Relaxed structures: Pm-3m CsPbBr3(110) on Pn-3m Cu2O(110)

1 cell of CsPbBr3(110) on 2 of Cu2O(110), with [001] along [1-10]; the film is strained by +2.0% and +2.0% in the plane and −1.6% along its normal. The learned potential PET-MAD placed the film on the substrate, for up to three pairs of terminations. DFT then relaxed up to 6 Å on each side of the interface, with the rest of the substrate held and the rest of the film rigid, and the same atoms of each slab alone.

The interface (15 Br, 5 Cs, 64 Cu, 32 O and 5 Pb atoms), relaxed in r2SCAN+rVV10:
121
Lattice="0 5.996 0 -8.4796 0 0 0 0 56" pbc="T T F"
Cu -6.662 3.002 7.033
Cu -2.422 3.002 7.033
O -6.235 0.005 7.716
O -1.995 0.005 7.716
O -8.43 3.002 7.686
O -4.191 3.002 7.686
Cu -5.117 1.411 7.844
Cu -0.877 1.411 7.844
Cu -5.115 4.595 7.848
Cu -0.875 4.595 7.848
Cu -7.337 0.005 9.162
Cu -3.097 0.005 9.162
Cu -7.556 2.997 9.349
Cu -3.316 2.997 9.349
O -8.429 0.005 10.662
O -4.189 0.005 10.662
Cu -5.24 1.518 10.705
Cu -1 1.518 10.705
O -6.327 3.004 10.729
O -2.087 3.004 10.729
Cu -5.236 4.486 10.7
Cu -0.996 4.486 10.7
Cu -7.42 0 12.184
Cu -3.18 0 12.184
Cu -7.42 2.998 12.184
Cu -3.18 2.998 12.184
O -6.36 0 13.683
O -2.12 0 13.683
Cu -5.3 1.499 13.683
Cu -1.06 1.499 13.683
O -4.24 2.998 13.683
O 0 2.998 13.683
Cu -5.3 4.497 13.683
Cu -1.06 4.497 13.683
Cu -7.42 0 15.182
Cu -3.18 0 15.182
Cu -7.42 2.998 15.182
Cu -3.18 2.998 15.182
O -4.24 0 16.681
O 0 0 16.681
Cu -5.3 1.499 16.681
Cu -1.06 1.499 16.681
O -6.36 2.998 16.681
O -2.12 2.998 16.681
Cu -5.3 4.497 16.681
Cu -1.06 4.497 16.681
Cu -7.42 0 18.18
Cu -3.18 0 18.18
Cu -7.42 2.998 18.18
Cu -3.18 2.998 18.18
O -6.36 0 19.679
O -2.12 0 19.679
Cu -5.3 1.499 19.679
Cu -1.06 1.499 19.679
O -4.24 2.998 19.679
O 0 2.998 19.679
Cu -5.3 4.497 19.679
Cu -1.06 4.497 19.679
Cu -7.42 0 21.178
Cu -3.18 0 21.178
Cu -7.42 2.998 21.178
Cu -3.18 2.998 21.178
O -4.24 0 22.677
O 0 0 22.677
Cu -5.3 1.499 22.677
Cu -1.06 1.499 22.677
O -6.36 2.998 22.677
O -2.12 2.998 22.677
Cu -5.3 4.497 22.677
Cu -1.06 4.497 22.677
Cu -7.42 0 24.176
Cu -3.18 0 24.176
Cu -7.42 2.998 24.176
Cu -3.18 2.998 24.176
O -6.318 0 25.635
O -2.064 0.003 25.616
Cu -5.262 1.512 25.634
Cu -1.025 1.512 25.638
Cu -5.261 4.486 25.632
Cu -1.022 4.491 25.633
O -8.441 3.001 25.696
O -4.176 2.999 25.721
Cu -7.562 5.989 27
Cu -3.276 5.991 26.988
Cu -7.492 3.003 27.275
Cu -3.31 2.999 27.366
O -4.505 5.991 28.348
O -0.308 0.004 28.389
Cu -5.519 1.545 28.444
Cu -1.386 1.522 28.474
Cu -5.547 4.473 28.481
Cu -1.415 4.505 28.482
O -6.55 3 28.837
O -2.388 3.006 28.987
Cu -7.369 0.103 29.59
Cu -3.245 0.003 29.701
Pb -3.894 2.751 31.03
Cs -8.214 3.178 31.231
Br -6.056 0.191 31.427
Br -2.061 0.243 31.583
Br -5.767 3.139 33.623
Br -2.286 3.212 33.552
Br -8.254 0.13 35.374
Cs -4.014 0.13 35.374
Pb -8.254 3.128 35.374
Br -6.134 3.128 37.42
Br -1.894 3.128 37.42
Cs -8.254 0.13 39.467
Br -4.014 0.13 39.467
Pb -4.014 3.128 39.467
Br -6.134 3.128 41.513
Br -1.894 3.128 41.513
Br -8.254 0.13 43.559
Cs -4.014 0.13 43.559
Pb -8.254 3.128 43.559
Br -5.626 3.121 45.206
Br -1.625 3.125 45.863
Cs -8.179 0.134 47.262
Br -4.239 0.124 47.394
Pb -4.397 3.132 47.739
Br -6.893 3.129 48.968

The strained slab of Pm-3m CsPbBr3(110) alone (15 Br, 5 Cs and 5 Pb atoms), relaxed in r2SCAN+rVV10:
25
Lattice="0 5.996 0 -8.4796 0 0 0 0 32" pbc="T T F"
Br -6.908 3.136 6.534
Pb -4.401 3.134 7.755
Br -4.271 0.129 8.098
Cs -8.166 0.138 8.227
Br -1.654 3.133 9.604
Br -5.65 3.125 10.267
Br -8.27 0.13 11.899
Cs -4.03 0.13 11.899
Pb -8.27 3.128 11.899
Br -6.15 3.128 13.945
Br -1.91 3.128 13.945
Cs -8.27 0.13 15.991
Br -4.03 0.13 15.991
Pb -4.03 3.128 15.991
Br -6.15 3.128 18.037
Br -1.91 3.128 18.037
Br -8.27 0.13 20.083
Cs -4.03 0.13 20.083
Pb -8.27 3.128 20.083
Br -5.642 3.121 21.73
Br -1.641 3.126 22.387
Cs -8.195 0.134 23.787
Br -4.255 0.124 23.918
Pb -4.413 3.132 24.263
Br -6.909 3.13 25.493
